Relaxed structures: Pm-3m FeCo(110) on I4/mmm Ba3In2O6(001)

3 cells of FeCo(110) on 2 of Ba3In2O6(001), with [1-10] along [010]; the film is strained by +4.8% and −1.2% in the plane and −2.0% along its normal. The learned potential PET-MAD placed the film on the substrate, for up to three pairs of terminations. DFT then relaxed up to 6 Å on each side of the interface, with the rest of the substrate held and the rest of the film rigid, and the same atoms of each slab alone.

The interface (18 Ba, 18 Co, 18 Fe, 12 In and 36 O atoms), relaxed in r2SCAN+rVV10:
102
Lattice="4.1927 0 0 0 8.3855 0 0 0 56" pbc="T T F"
O 2.092 2.101 6.94
O 2.092 6.294 6.94
Ba 0.002 4.19 7.261
Ba 0.002 8.383 7.261
In 2.096 2.098 8.999
In 2.096 6.29 8.999
O 2.096 0.001 9.4
O 4.192 2.096 9.397
O 2.096 4.193 9.4
O 4.192 6.288 9.397
Ba 4.192 4.191 11.208
Ba 4.192 8.384 11.208
O 2.096 0 13.022
O 0 2.096 13.022
O 2.096 4.193 13.022
O 0 6.289 13.022
In 2.096 2.096 13.416
In 2.096 6.289 13.416
Ba 0 0 15.16
Ba 0 4.193 15.16
O 2.096 2.096 15.498
O 2.096 6.289 15.498
O 0 0 17.706
O 0 4.193 17.706
Ba 2.096 2.096 18.044
Ba 2.096 6.289 18.044
In 0 0 19.788
In 0 4.193 19.788
O 2.096 0 20.182
O 0 2.096 20.182
O 2.096 4.193 20.182
O 0 6.289 20.182
Ba 2.096 2.096 21.988
Ba 2.096 6.289 21.988
O 2.096 0 23.794
O 0 2.096 23.794
O 2.096 4.193 23.794
O 0 6.289 23.794
In 0 0 24.188
In 0 4.193 24.188
Ba 2.096 2.096 25.933
Ba 2.096 6.289 25.933
O 0 0 26.27
O 0 4.193 26.27
O 2.096 2.096 28.479
O 2.096 6.289 28.479
Ba 0 0 28.816
Ba 0 4.193 28.816
In 2.096 2.096 30.561
In 2.096 6.289 30.561
O 2.096 0 30.955
O 0 2.096 30.955
O 2.096 4.193 30.955
O 0 6.289 30.955
Ba 0.002 0.01 32.674
Ba 0.002 4.183 32.675
In 2.099 6.289 34.175
O 0.01 2.096 34.581
O 2.108 0.024 34.832
O 2.108 4.168 34.831
In 2.109 2.096 34.976
O 4.191 6.289 34.969
Ba 0.033 4.269 36.504
Ba 0.034 8.309 36.504
O 2.054 2.097 37.168
O 1.542 6.289 38.135
Fe 2.03 2.096 39.008
Fe 2.025 4.858 39.416
Fe 2.025 7.72 39.416
Co 4.16 6.289 39.482
Co 4.109 0.725 39.564
Co 4.109 3.467 39.564
Co 2.027 0.718 41.388
Fe 4.126 2.096 41.421
Co 2.027 3.474 41.388
Fe 4.121 4.886 41.4
Co 2.033 6.289 41.402
Fe 4.121 7.691 41.4
Co 4.127 0.697 43.41
Fe 2.033 2.096 43.378
Co 4.127 3.495 43.41
Fe 2.028 4.881 43.376
Co 4.129 6.289 43.4
Fe 2.028 7.697 43.376
Co 2.029 0.699 45.374
Fe 4.125 2.096 45.374
Co 2.029 3.494 45.374
Fe 4.125 4.891 45.374
Co 2.029 6.289 45.374
Fe 4.125 7.686 45.374
Co 4.125 0.699 47.333
Fe 2.029 2.096 47.333
Co 4.125 3.494 47.333
Fe 2.029 4.891 47.333
Co 4.125 6.289 47.333
Fe 2.029 7.686 47.333
Co 2.029 0.699 49.293
Fe 4.125 2.096 49.293
Co 2.029 3.494 49.293
Fe 4.125 4.891 49.293
Co 2.029 6.289 49.293
Fe 4.125 7.686 49.293

The strained slab of Pm-3m FeCo(110) alone (18 Co and 18 Fe atoms), relaxed in r2SCAN+rVV10:
36
Lattice="4.1927 0 0 0 8.3855 0 0 0 23.04" pbc="T T F"
Fe 2.022 2.096 6.549
Fe 2.022 4.891 6.549
Fe 2.022 7.686 6.549
Co 4.119 0.698 6.629
Co 4.119 3.493 6.629
Co 4.119 6.288 6.629
Co 2.025 0.698 8.532
Fe 4.121 2.096 8.505
Co 2.025 3.493 8.532
Fe 4.121 4.891 8.505
Co 2.025 6.288 8.532
Fe 4.121 7.686 8.505
Co 4.117 0.698 10.523
Fe 2.02 2.096 10.514
Co 4.117 3.493 10.523
Fe 2.02 4.891 10.514
Co 4.117 6.288 10.523
Fe 2.02 7.686 10.514
Co 2.022 0.698 12.5
Fe 4.119 2.096 12.5
Co 2.022 3.493 12.5
Fe 4.119 4.891 12.5
Co 2.022 6.288 12.5
Fe 4.119 7.686 12.5
Co 4.119 0.698 14.459
Fe 2.022 2.096 14.459
Co 4.119 3.493 14.459
Fe 2.022 4.891 14.459
Co 4.119 6.288 14.459
Fe 2.022 7.686 14.459
Co 2.022 0.698 16.418
Fe 4.119 2.096 16.418
Co 2.022 3.493 16.418
Fe 4.119 4.891 16.418
Co 2.022 6.288 16.418
Fe 4.119 7.686 16.418
